Relaxed structures from a DFT study of interstitial Ge in Si (Fd-3m)

They can include metastable forms and reference structures, such as a clean host or a free molecule. Learned potentials proposed many of the starting structures, and made any amorphous part.

A periodic cell (GeSi256, charge +2), relaxed in HSE06:
257
Lattice="-10.8781 10.8781 10.8781 10.8781 -10.8781 10.8781 10.8781 10.8781 -10.8781" pbc="T T T"
Si 8.149 8.149 -5.43
Si 6.79 6.79 -4.071
Si 12.229 6.771 -4.052
Si 9.497 9.498 -4.054
Si 6.771 12.229 -4.052
Si 10.879 2.716 -2.718
Si 8.162 5.438 -2.719
Si 13.604 5.423 -2.703
Si 5.438 8.162 -2.719
Si 10.883 8.153 -2.705
Si 2.716 10.88 -2.718
Si 8.153 10.884 -2.705
Si 5.422 13.605 -2.703
Si 9.519 1.358 -1.36
Si 14.951 1.362 -1.364
Si 6.803 4.079 -1.359
Si 12.235 4.072 -1.352
Si 4.079 6.804 -1.359
Si 9.516 6.795 -1.353
Si 1.358 9.52 -1.36
Si 6.794 9.516 -1.353
Si 4.071 12.235 -1.352
Si 2.801 2.802 -0.082
Si 5.453 0.005 -0.005
Si 10.878 0 0
Si 8.164 2.721 -0.002
Si 13.595 2.715 0.004
Si 10.879 5.437 0.003
Si 0.005 5.454 -0.005
Si 5.455 5.455 -0.007
Si 2.721 8.164 -0.002
Si 8.162 8.163 0.002
Si 0 10.878 0
Si 5.437 10.88 0.003
Si 2.715 13.596 0.004
Si 1.445 1.446 1.274
Si 17.651 1.381 1.339
Si 1.38 17.652 1.339
Si 9.521 -1.359 1.361
Si 14.947 -1.36 1.359
Si 6.809 1.36 1.359
Si 12.235 1.359 1.361
Si 4.106 4.107 1.368
Si 9.519 4.079 1.361
Si 14.951 4.083 1.358
Si 1.36 6.809 1.359
Si 6.806 6.807 1.362
Si 12.236 6.799 1.361
Si -1.359 9.521 1.361
Si 4.079 9.52 1.361
Si 9.519 9.519 1.362
Si 1.358 12.235 1.361
Si 6.799 12.236 1.361
Si -1.361 14.947 1.359
Si 4.083 14.951 1.358
Si 5.453 -2.725 2.725
Si 10.878 -2.719 2.72
Ge 0 0 2.719
Si 2.79 0 2.72
Si 8.164 0 2.72
Si 13.591 0 2.719
Si 18.965 0 2.72
Si 5.453 2.725 2.714
Si 10.878 2.719 2.72
Si 16.302 2.725 2.725
Si 0 2.79 2.72
Si 8.161 5.441 2.718
Si 13.594 5.441 2.721
Si -2.725 5.454 2.725
Si 2.724 5.454 2.714
Si 0 8.165 2.72
Si 5.44 8.162 2.718
Si 10.878 8.159 2.72
Si -2.72 10.878 2.719
Si 2.719 10.878 2.72
Si 8.158 10.878 2.72
Si 0 13.592 2.72
Si 5.44 13.594 2.721
Si 2.724 16.303 2.725
Si 0 18.966 2.719
Si 9.519 -4.079 4.078
Si 14.951 -4.083 4.081
Si 6.809 -1.36 4.08
Si 12.235 -1.359 4.078
Si 17.651 -1.381 4.1
Si 4.104 1.381 4.1
Si 9.521 1.359 4.078
Si 14.947 1.36 4.08
Si 1.38 4.105 4.1
Si 6.805 4.083 4.081
Si 12.236 4.079 4.078
Si -1.361 6.809 4.08
Si 4.083 6.805 4.081
Si 9.519 6.799 4.078
Si -4.08 9.52 4.078
Si 1.358 9.521 4.078
Si 6.799 9.52 4.078
Si -1.359 12.235 4.078
Si 4.079 12.237 4.078
Si 1.36 14.947 4.08
Si -1.381 17.652 4.1
Si 1.445 -1.446 4.165
Si -1.446 1.445 4.165
Si 10.879 -5.437 5.436
Si 8.164 -2.721 5.441
Si 13.595 -2.715 5.435
Si 5.453 -0.006 5.444
Si 10.878 0 5.439
Si 16.302 0.005 5.444
Si 2.728 2.729 5.448
Si 8.16 2.715 5.435
Si 13.592 2.721 5.441
Si 5.44 5.44 5.436
Si 10.876 5.437 5.436
Si -0.006 5.454 5.444
Si -2.722 8.164 5.441
Si 2.715 8.16 5.435
Si 8.157 8.157 5.434
Si -5.438 10.88 5.436
Si 0 10.878 5.439
Si 5.437 10.876 5.436
Si -2.716 13.596 5.435
Si 2.721 13.592 5.441
Si 0.005 16.303 5.444
Si 2.801 -2.802 5.521
Si -0.001 0 5.51
Si -2.802 2.802 5.521
Si 6.803 -4.079 6.799
Si 12.235 -4.072 6.791
Si 4.106 -1.351 6.826
Si 9.519 -1.358 6.799
Si 14.951 -1.362 6.803
Si 1.38 1.381 6.824
Si 6.805 1.362 6.803
Si 12.236 1.358 6.799
Si -1.351 4.107 6.826
Si 4.087 4.088 6.807
Si 9.521 4.072 6.791
Si 14.952 4.079 6.798
Si -4.079 6.804 6.798
Si 1.361 6.805 6.803
Si 6.799 6.799 6.794
Si 12.24 6.795 6.792
Si -1.359 9.52 6.799
Si 4.071 9.521 6.791
Si 9.518 9.518 6.789
Si -4.072 12.235 6.791
Si 1.358 12.237 6.799
Si 6.794 12.24 6.792
Si -1.362 14.951 6.803
Si 4.079 14.953 6.799
Si 13.604 -5.423 8.142
Si 8.151 5.423 8.142
Si 5.422 8.152 8.142
Si 10.872 8.153 8.144
Si 8.153 10.873 8.144
Si -5.423 13.605 8.142
Si 8.162 -5.438 8.158
Si 5.455 -2.727 8.175
Si 10.879 -2.716 8.157
Si 2.724 -0.005 8.173
Si 8.161 -0.002 8.16
Si -0.006 2.725 8.173
Si 5.44 2.716 8.16
Si 10.876 2.716 8.157
Si 2.716 5.44 8.16
Si 13.594 5.438 8.158
Si -2.727 5.455 8.175
Si -5.439 8.162 8.158
Si -0.002 8.162 8.16
Si -2.717 10.88 8.157
Si 2.716 10.876 8.157
Si 5.438 13.594 8.158
Si 6.79 -6.79 9.51
Si 12.229 -6.771 9.491
Si 4.079 -4.079 9.523
Si 9.516 -4.073 9.514
Si 1.36 -1.36 9.528
Si 6.806 -1.357 9.526
Si -1.361 1.36 9.529
Si 4.083 1.362 9.525
Si 9.519 1.359 9.518
Si -4.079 4.079 9.523
Si 1.361 4.083 9.525
Si 6.799 4.075 9.519
Si 12.24 4.073 9.514
Si -6.791 6.79 9.51
Si -1.358 6.807 9.526
Si 4.074 6.799 9.519
Si 9.527 6.771 9.491
Si -4.073 9.516 9.514
Si 1.358 9.52 9.518
Si 6.771 9.527 9.491
Si -6.772 12.229 9.491
Si 8.076 8.076 10.796
Si 8.149 -8.15 10.869
Si 5.438 -5.438 10.882
Si 2.721 -2.721 10.884
Si 8.162 -2.718 10.882
Si 0 0 10.884
Si 5.44 -0.002 10.881
Si -2.722 2.721 10.884
Si 2.715 2.715 10.88
Si 8.157 2.714 10.876
Si -5.438 5.438 10.882
Si -0.002 5.441 10.881
Si 5.422 5.423 10.871
Si 10.872 5.424 10.873
Si -8.15 8.149 10.869
Si -2.718 8.163 10.882
Si 2.714 8.157 10.876
Si 5.424 10.873 10.873
Si 9.497 -6.773 12.217
Si 6.794 -4.073 12.236
Si 4.079 -1.358 12.239
Si 1.358 1.359 12.241
Si 6.799 1.359 12.239
Si -1.359 4.079 12.239
Si 4.071 4.072 12.241
Si -4.073 6.795 12.236
Si 1.358 6.799 12.239
Si 6.771 6.771 12.247
Si 9.432 9.432 12.152
Si -6.774 9.498 12.217
Si 5.437 -2.716 13.599
Si 2.719 0 13.598
Si 0 2.719 13.598
Si 5.437 2.716 13.596
Si -2.717 5.437 13.599
Si 2.716 5.437 13.596
Si 8.153 5.424 13.592
Si 5.424 8.153 13.592
Si 6.771 -6.771 14.949
Si -6.772 6.771 14.949
Si 4.071 -4.072 14.955
Si 1.358 -1.359 14.955
Si -1.359 1.359 14.955
Si 4.079 1.358 14.956
Si -4.072 4.072 14.955
Si 1.358 4.079 14.956
Si 6.794 4.073 14.959
Si 5.422 -5.423 16.324
Si 2.715 -2.715 16.315
Si 0 0 16.311
Si -2.716 2.715 16.315
Si 2.721 2.721 16.312
Si -5.423 5.423 16.324
Si 5.438 5.438 16.314
Si 4.083 -1.362 17.671
Si 1.36 1.36 17.667
Si -1.362 4.083 17.671
Si 4.079 4.079 17.672
Si 2.724 0.005 19.022
Si 0.005 2.725 19.022
Si 1.38 -1.381 20.371
Si -1.381 1.381 20.371
Si 0 0 21.685

A periodic cell (GeSi256), relaxed in HSE06:
257
Lattice="-10.8781 10.8781 10.8781 10.8781 -10.8781 10.8781 10.8781 10.8781 -10.8781" pbc="T T T"
Si 9.517 9.516 -9.518
Si 8.158 10.876 -8.158
Si 6.799 9.515 -6.799
Si 12.231 9.517 -6.804
Si 9.516 12.236 -6.798
Si 5.439 5.438 -5.438
Si 10.88 5.439 -5.433
Si 8.161 8.156 -5.44
Si 13.589 8.156 -5.445
Si 5.439 10.874 -5.438
Si 10.875 10.876 -5.44
Si 8.157 13.596 -5.438
Si 4.079 4.078 -4.079
Si 9.52 4.08 -4.075
Si 14.961 4.089 -4.068
Si 6.801 6.798 -4.081
Si 12.236 6.8 -4.077
Si 4.08 9.512 -4.078
Si 9.517 9.517 -4.079
Si 6.799 12.235 -4.079
Si 4.079 14.956 -4.078
Si 10.88 2.72 -2.717
Si 16.32 2.72 -2.713
Si 2.724 5.442 -2.721
Si 8.16 5.439 -2.718
Si 13.597 5.444 -2.713
Si 5.443 8.154 -2.717
Si 10.877 8.159 -2.719
Si 2.739 10.911 -2.73
Si 8.158 10.877 -2.719
Si 5.445 13.601 -2.72
Si 2.719 16.316 -2.72
Si 14.959 1.36 -1.355
Si 1.364 4.08 -1.365
Si 6.813 4.065 -1.361
Si 12.238 4.08 -1.358
Si 4.113 6.771 -1.357
Si 9.519 6.799 -1.359
Si 1.484 9.413 -1.435
Si 6.801 9.517 -1.36
Si 12.237 9.517 -1.36
Si 9.517 12.232 -1.354
Si 1.357 14.959 -1.359
Si 4.079 17.673 -1.357
Si 1.359 20.395 -1.36
Si 4.097 12.243 -1.35
Si 16.318 -0.001 0.003
Si 2.719 2.719 -0.004
Si 8.167 2.711 -0.001
Si 13.592 2.714 0.002
Si 0 5.426 0
Si 5.462 5.418 0.001
Si 10.878 5.439 0
Si 16.303 5.428 0.001
Si 2.771 8.126 0.043
Si 8.16 8.16 -0.001
Si 5.45 10.875 0.01
Si 10.878 10.874 0.001
Si 2.736 13.61 -0.007
Si -0.001 16.318 0
Si 2.717 19.033 -0.002
Si 0.85 10.153 0.851
Si 1.348 1.363 1.349
Si 9.518 -1.361 1.359
Si 14.957 -1.36 1.361
Si 6.797 1.358 1.356
Si 12.234 1.356 1.36
Si 17.676 1.359 1.362
Si -1.366 4.08 1.365
Si 4.082 4.076 1.355
Si 9.519 4.08 1.358
Si 14.949 4.071 1.362
Si 1.362 6.778 1.363
Si 6.802 6.802 1.356
Si 12.237 6.799 1.36
Si 4.094 9.538 1.392
Si 9.519 9.519 1.36
Si 6.805 12.242 1.367
Si -1.359 14.959 1.358
Si 4.089 14.959 1.367
Si 1.36 17.675 1.361
Si -1.436 9.413 1.485
Si 1.46 12.31 1.461
Si 10.879 -2.719 2.719
Si 2.696 -0.002 2.697
Si 8.154 -0.001 2.715
Si 13.597 0 2.72
Si -0.005 2.719 2.72
Si 5.435 2.718 2.712
Si 10.877 2.721 2.717
Si 16.316 2.718 2.722
Si -2.722 5.442 2.725
Si 2.723 5.428 2.724
Si 8.16 5.446 2.711
Si 13.598 5.439 2.719
Si 5.453 8.161 2.729
Si 10.879 8.162 2.716
Si -2.731 10.911 2.74
Si 8.163 10.878 2.724
Si -0.008 13.61 2.737
Si 5.455 13.605 2.732
Si -2.721 16.316 2.72
Si 2.72 16.315 2.721
Si -0.003 19.033 2.718
Si 0.042 8.126 2.771
Si 2.808 10.929 2.809
Si 4.043 1.363 4.044
Si 4.079 -4.08 4.079
Si 9.521 -4.076 4.078
Si 14.96 -4.079 4.078
Si 6.786 -1.36 4.066
Si 12.237 -1.36 4.078
Si 9.511 1.364 4.071
Si 14.957 1.357 4.081
Si -4.079 4.078 4.08
Si 1.354 4.076 4.083
Si 6.792 4.092 4.063
Si 12.237 4.08 4.077
Si -1.358 6.771 4.113
Si 4.078 6.804 4.079
Si 9.519 6.806 4.072
Si -4.079 9.512 4.081
Si 1.391 9.538 4.095
Si 6.811 9.519 4.091
Si -1.351 12.243 4.098
Si -4.079 14.956 4.08
Si 1.366 14.959 4.09
Si -1.358 17.673 4.08
Si 4.159 12.259 4.16
Si 5.441 -5.436 5.442
Si 8.149 -2.716 5.427
Si 13.597 -2.721 5.435
Si 5.381 -0.005 5.382
Si 10.867 -0.001 5.428
Si 2.711 2.718 5.436
Si 8.145 2.732 5.415
Si 13.598 2.72 5.437
Si -5.439 5.438 5.439
Si 5.435 5.443 5.436
Si 10.876 5.448 5.425
Si -2.718 8.154 5.444
Si 8.166 8.157 5.444
Si 13.595 8.157 5.441
Si -5.439 10.874 5.44
Si -2.721 13.601 5.446
Si 0 5.418 5.462
Si 2.728 8.161 5.454
Si 0.01 10.875 5.451
Si 5.486 10.874 5.487
Si 2.731 13.605 5.456
Si 6.698 1.395 6.699
Si 9.522 -6.799 6.798
Si 6.799 -4.075 6.8
Si 12.24 -4.095 6.777
Si 4.065 -1.36 6.787
Si 9.485 -1.336 6.785
Si 1.355 1.358 6.798
Si 12.228 1.361 6.787
Si -1.362 4.065 6.814
Si 4.062 4.092 6.793
Si 9.509 4.094 6.775
Si -4.082 6.798 6.802
Si 1.355 6.802 6.802
Si 6.797 6.801 6.798
Si 12.235 6.796 6.798
Si -6.8 9.515 6.8
Si -1.361 9.517 6.802
Si 4.09 9.519 6.812
Si 9.523 9.518 6.804
Si -4.08 12.235 6.8
Si 1.366 12.241 6.806
Si 6.828 12.242 6.829
Si 8.041 0.068 8.042
Si 5.426 -2.716 8.15
Si 10.851 -2.73 8.127
Si 5.414 2.732 8.145
Si 10.884 2.752 8.124
Si 10.881 -8.158 8.158
Si 8.157 -5.444 8.158
Si 2.714 -0.001 8.155
Si -0.001 2.711 8.168
Si -2.719 5.439 8.16
Si 2.71 5.446 8.16
Si 8.155 5.44 8.156
Si -5.441 8.156 8.161
Si -0.002 8.16 8.161
Si 5.443 8.157 8.167
Si 10.88 8.156 8.16
Si -8.159 10.876 8.158
Si -2.72 10.877 8.159
Si 2.723 10.878 8.164
Si 8.176 10.877 8.177
Si -5.439 13.596 8.158
Si 9.367 1.497 9.369
Si 9.526 -9.515 9.526
Si 6.797 -6.799 9.523
Si 4.077 -4.077 9.522
Si 9.519 -4.091 9.519
Si 6.784 -1.336 9.486
Si 4.071 1.364 9.512
Si -4.076 4.08 9.521
Si 1.357 4.08 9.519
Si 6.774 4.095 9.509
Si -1.36 6.799 9.52
Si 4.071 6.806 9.52
Si 9.516 6.798 9.517
Si -4.08 9.517 9.518
Si 1.359 9.519 9.519
Si 6.803 9.518 9.524
Si -6.799 12.236 9.517
Si -1.355 12.232 9.518
Ge 9.986 -0.71 9.987
Si 8.157 -8.158 10.882
Si 2.718 -2.719 10.88
Si 8.127 -2.73 10.851
Si 5.427 -0.001 10.868
Si -2.717 2.72 10.881
Si 2.716 2.721 10.878
Si 8.123 2.752 10.885
Si -5.434 5.439 10.881
Si -0.001 5.439 10.879
Si 5.424 5.448 10.876
Si -2.72 8.159 10.878
Si 2.715 8.162 10.88
Si 8.159 8.156 10.88
Si -5.441 10.876 10.876
Si 0 10.874 10.879
Si 10.876 10.876 10.877
Si 6.776 -4.094 12.241
Si 4.077 -1.36 12.238
Si 1.359 1.356 12.235
Si 6.786 1.361 12.229
Si -1.358 4.08 12.239
Si 4.076 4.08 12.238
Si -4.077 6.8 12.237
Si 1.359 6.799 12.238
Si 6.798 6.796 12.236
Si -6.805 9.517 12.232
Si 5.434 -2.721 13.598
Si 2.719 0 13.598
Si 0.001 2.714 13.593
Si 5.436 2.72 13.599
Si -2.714 5.444 13.598
Si 2.719 5.439 13.598
Si -5.446 8.156 13.59
Si 5.44 8.157 13.596
Si 1.361 4.071 14.95
Si 4.077 -4.079 14.961
Si 1.36 -1.36 14.958
Si -1.356 1.36 14.96
Si 4.08 1.357 14.958
Si -4.068 4.089 14.962
Si 0.002 -0.001 16.319
Si -2.714 2.72 16.321
Si 2.721 2.718 16.317
Si 0 5.428 16.304
Si 1.361 1.359 17.677

A periodic cell (GeSi256, charge +2), relaxed in DD-r2SCAN (8.5% exact exchange):
257
Lattice="-10.8755 10.8755 10.8755 10.8755 -10.8755 10.8755 10.8755 10.8755 -10.8755" pbc="T T T"
Si 8.147 8.148 -5.429
Si 6.789 6.789 -4.07
Si 12.226 6.771 -4.052
Si 9.495 9.495 -4.053
Si 6.771 12.227 -4.053
Si 10.877 2.716 -2.718
Si 8.16 5.437 -2.718
Si 13.601 5.422 -2.704
Si 5.436 8.16 -2.718
Si 10.881 8.151 -2.705
Si 2.715 10.877 -2.718
Si 8.151 10.881 -2.705
Si 5.422 13.601 -2.704
Si 9.517 1.358 -1.36
Si 6.801 4.078 -1.359
Si 12.232 4.071 -1.352
Si 4.078 6.802 -1.359
Si 9.514 6.793 -1.353
Si 1.358 9.517 -1.36
Si 6.793 9.514 -1.353
Si 4.071 12.232 -1.353
Si 2.797 2.797 -0.079
Si 5.452 0.006 -0.005
Si 10.875 0 0
Si 8.162 2.72 -0.002
Si 13.592 2.715 0.004
Si 10.877 5.436 0.003
Si 0.005 5.452 -0.005
Si 5.453 5.453 -0.007
Si 2.72 8.162 -0.002
Si 8.16 8.161 0.002
Si 0 10.876 0
Si 5.436 10.877 0.003
Si 2.715 13.593 0.004
Si 1.44 1.44 1.279
Si 17.647 1.38 1.338
Si 1.38 17.647 1.338
Si 9.518 -1.359 1.36
Si 14.944 -1.36 1.359
Si 6.807 1.36 1.359
Si 12.232 1.359 1.36
Si 4.104 4.104 1.367
Si 9.517 4.078 1.361
Si 14.947 4.082 1.357
Si 1.36 6.807 1.359
Si 6.804 6.804 1.362
Si 12.233 6.797 1.36
Si -1.359 9.519 1.36
Si 4.078 9.517 1.361
Si 9.517 9.517 1.362
Si 1.358 12.232 1.36
Si 6.797 12.234 1.36
Si -1.36 14.944 1.359
Si 4.082 14.948 1.357
Si 5.452 -2.724 2.724
Si 10.875 -2.719 2.719
Ge 0 0 2.719
Si 2.79 0 2.719
Si 8.162 0 2.719
Si 13.588 0 2.719
Si 18.961 0 2.719
Si 5.452 2.724 2.713
Si 10.875 2.719 2.719
Si 16.299 2.724 2.724
Si 0 2.79 2.719
Si 8.16 5.439 2.717
Si 13.591 5.439 2.72
Si -2.724 5.452 2.724
Si 2.724 5.452 2.713
Si 0 8.163 2.719
Si 5.439 8.16 2.717
Si 10.875 8.157 2.719
Si -2.719 10.876 2.719
Si 2.719 10.876 2.719
Si 8.156 10.875 2.719
Si 0 13.588 2.719
Si 5.439 13.591 2.72
Si 2.724 16.299 2.724
Si 0 18.961 2.719
Si 9.517 -4.078 4.077
Si 6.807 -1.36 4.078
Si 12.232 -1.359 4.077
Si 17.647 -1.38 4.099
Si 4.103 1.38 4.099
Si 9.518 1.359 4.077
Si 14.944 1.36 4.078
Si 1.38 4.104 4.099
Si 6.803 4.082 4.08
Si 12.233 4.078 4.077
Si -1.36 6.807 4.078
Si 4.082 6.803 4.08
Si 9.517 6.797 4.077
Si -4.079 9.517 4.077
Si 1.358 9.519 4.077
Si 6.797 9.517 4.077
Si -1.359 12.232 4.077
Si 4.078 12.234 4.077
Si 1.36 14.944 4.078
Si -1.38 17.647 4.099
Si 1.44 -1.44 4.159
Si -1.44 1.44 4.159
Si 10.877 -5.436 5.434
Si 8.162 -2.721 5.439
Si 13.592 -2.715 5.433
Si 5.452 -0.006 5.443
Si 10.875 0 5.437
Si 16.299 0.006 5.443
Si 2.728 2.728 5.447
Si 8.158 2.715 5.433
Si 13.589 2.72 5.439
Si 5.438 5.439 5.434
Si 10.873 5.436 5.434
Si -0.006 5.452 5.443
Si -2.721 8.162 5.439
Si 2.715 8.158 5.433
Si 8.155 8.155 5.432
Si 0 10.876 5.437
Si 5.436 10.874 5.434
Si -2.715 13.593 5.433
Si 2.72 13.589 5.439
Si 0.005 16.299 5.443
Si 2.797 -2.797 5.516
Si 0 0 5.509
Si -2.797 2.797 5.516
Si 6.802 -4.078 6.797
Si 12.232 -4.071 6.79
Si 4.104 -1.351 6.823
Si 9.517 -1.358 6.797
Si 14.947 -1.362 6.801
Si 1.38 1.38 6.822
Si 6.803 1.361 6.801
Si 12.233 1.358 6.797
Si -1.352 4.104 6.823
Si 4.086 4.087 6.805
Si 9.518 4.071 6.79
Si 14.949 4.078 6.797
Si -4.078 6.802 6.797
Si 1.361 6.803 6.801
Si 6.797 6.797 6.792
Si 12.237 6.793 6.791
Si -1.358 9.517 6.797
Si 4.071 9.519 6.79
Si 9.515 9.516 6.787
Si -4.071 12.232 6.79
Si 1.358 12.234 6.797
Si 6.793 12.237 6.791
Si -1.362 14.948 6.801
Si 4.078 14.949 6.797
Si 13.601 -5.422 8.141
Si 8.149 5.422 8.141
Si 5.422 8.15 8.141
Si 10.87 8.151 8.142
Si 8.151 10.87 8.142
Si -5.423 13.601 8.141
Si 8.16 -5.437 8.155
Si 5.453 -2.726 8.172
Si 10.877 -2.716 8.155
Si 2.724 -0.006 8.171
Si 8.159 -0.002 8.158
Si -0.006 2.724 8.171
Si 5.438 2.715 8.157
Si 10.873 2.716 8.155
Si 2.715 5.439 8.157
Si 13.591 5.437 8.155
Si -2.726 5.453 8.172
Si -5.437 8.16 8.155
Si -0.002 8.16 8.158
Si -2.716 10.877 8.155
Si 2.715 10.874 8.155
Si 5.436 13.591 8.155
Si 6.789 -6.789 9.507
Si 12.226 -6.771 9.49
Si 4.078 -4.078 9.52
Si 9.514 -4.072 9.512
Si 1.36 -1.36 9.526
Si 6.804 -1.357 9.523
Si -1.36 1.36 9.526
Si 4.082 1.361 9.522
Si 9.517 1.358 9.516
Si -4.078 4.078 9.52
Si 1.361 4.082 9.522
Si 6.797 4.074 9.516
Si 12.237 4.072 9.512
Si -6.789 6.789 9.507
Si -1.357 6.804 9.523
Si 4.073 6.797 9.516
Si 9.524 6.771 9.49
Si -4.072 9.514 9.512
Si 1.358 9.517 9.516
Si 6.771 9.524 9.49
Si -6.771 12.227 9.49
Si 4.072 12.237 9.512
Si 8.078 8.078 10.797
Si 8.147 -8.148 10.866
Si 5.436 -5.437 10.879
Si 2.72 -2.721 10.881
Si 8.16 -2.717 10.879
Si 0 0 10.881
Si 5.439 -0.002 10.878
Si -2.721 2.72 10.881
Si 2.714 2.715 10.877
Si 8.155 2.713 10.874
Si -5.437 5.437 10.879
Si -0.002 5.439 10.878
Si 5.422 5.422 10.868
Si 10.87 5.423 10.87
Si -8.148 8.148 10.866
Si -2.717 8.161 10.879
Si 2.713 8.155 10.874
Si 5.423 10.87 10.87
Si 9.495 -6.772 12.214
Si 6.793 -4.072 12.233
Si 4.078 -1.358 12.236
Si 1.358 1.359 12.237
Si 6.797 1.358 12.236
Si -1.358 4.078 12.236
Si 4.071 4.071 12.237
Si -4.072 6.793 12.233
Si 1.358 6.797 12.236
Si 6.771 6.771 12.243
Si 9.435 9.435 12.154
Si -6.772 9.495 12.214
Si 5.436 -2.716 13.596
Si 2.718 0 13.594
Si 0 2.719 13.594
Si 5.436 2.716 13.592
Si -2.716 5.436 13.596
Si 2.715 5.436 13.592
Si 8.151 5.423 13.589
Si 5.423 8.151 13.589
Si 6.771 -6.771 14.945
Si -6.771 6.771 14.945
Si 4.071 -4.071 14.951
Si 1.358 -1.359 14.951
Si -1.359 1.359 14.951
Si 4.078 1.358 14.952
Si -4.071 4.071 14.951
Si 1.358 4.078 14.952
Si 6.793 4.072 14.956
Si 4.072 6.793 14.956
Si 5.422 -5.422 16.32
Si 2.714 -2.715 16.311
Si 0 0 16.307
Si 5.439 0.002 16.31
Si -2.715 2.715 16.311
Si 2.72 2.72 16.308
Si -5.423 5.422 16.32
Si 5.436 5.437 16.31
Si 4.082 -1.362 17.666
Si 1.359 1.36 17.663
Si -1.362 4.082 17.666
Si 4.078 4.078 17.668
Si 2.724 0.006 19.018
Si 0.005 2.724 19.018
Si 1.38 -1.38 20.366
Si -1.38 1.38 20.366
Si 0 0 21.68
